Relaxed crystal structures

MnHPO4 (C2/c), relaxed in r2SCAN+U:
{"group": "C2/c", "cell": {"a": 5.343, "b": 8.557, "c": 6.617, "beta": 92.05}, "sites": [["Mn", "4a", 0, 0, 0], ["H", "4d", 0.25, 0.25, 0.5], ["P", "4e", 0, 0.3579, 0.25], ["O", "8f", 0.9639, 0.2506, 0.0608], ["O", "8f", 0.7627, 0.4566, 0.2633]]}

MnHPO4 (Cc), relaxed in r2SCAN+U:
{"group": "Cc", "cell": {"a": 5.363, "b": 8.55, "c": 6.617, "beta": 91.21}, "sites": [["Mn", "4a", 0, 0.0066, 0], ["H", "4a", 0.2046, 0.2564, 0.4949], ["P", "4a", 0.4976, 0.1403, 0.7425], ["O", "4a", 0.023, 0.2543, 0.4411], ["O", "4a", 0.2355, 0.4579, 0.2384], ["O", "4a", 0.2608, 0.0418, 0.7587], ["O", "4a", 0.4688, 0.25, 0.5614]]}

MnHPO3 (R-3), relaxed in r2SCAN+U:
{"group": "R-3", "cell": {"a": 5.054, "c": 19.579}, "sites": [["Mn", "6c", 0, 0, 0.3346], ["P", "6c", 0, 0, 0.0863], ["H", "6c", 0, 0, 0.1576], ["O", "18f", 0.2923, 0.0022, 0.0632]]}

MnHPO4 (Cm), relaxed in r2SCAN+U:
{"group": "Cm", "cell": {"a": 5.027, "b": 8.743, "c": 8.131, "beta": 107.87}, "sites": [["Mn", "4b", 0, 0.1666, 0], ["H", "2a", 0.0962, 0, 0.521], ["H", "2a", 0.5753, 0, 0.4784], ["P", "2a", 0.3917, 0, 0.7821], ["P", "2a", 0.6086, 0, 0.2176], ["O", "2a", 0.1259, 0, 0.8367], ["O", "2a", 0.2994, 0, 0.5769], ["O", "2a", 0.7232, 0, 0.4226], ["O", "2a", 0.8738, 0, 0.1628], ["O", "4b", 0.0682, 0.3557, 0.8418], ["O", "4b", 0.432, 0.1445, 0.1584]]}

MnHPO3 (R-3), relaxed in PBE+U:
{"group": "R-3", "cell": {"a": 5.133, "c": 21.045}, "sites": [["Mn", "6c", 0, 0, 0.3343], ["P", "6c", 0, 0, 0.0806], ["H", "6c", 0, 0, 0.1475], ["O", "18f", 0.291, 0.0017, 0.0596]]}

MnPO3 (P-31m), relaxed in r2SCAN+U:
{"group": "P-31m", "cell": {"a": 5.064, "c": 5.542}, "sites": [["Mn", "2c", "1/3", "2/3", 0], ["P", "2e", 0, 0, 0.3028], ["O", "6k", 0.2907, 0, 0.2218]]}
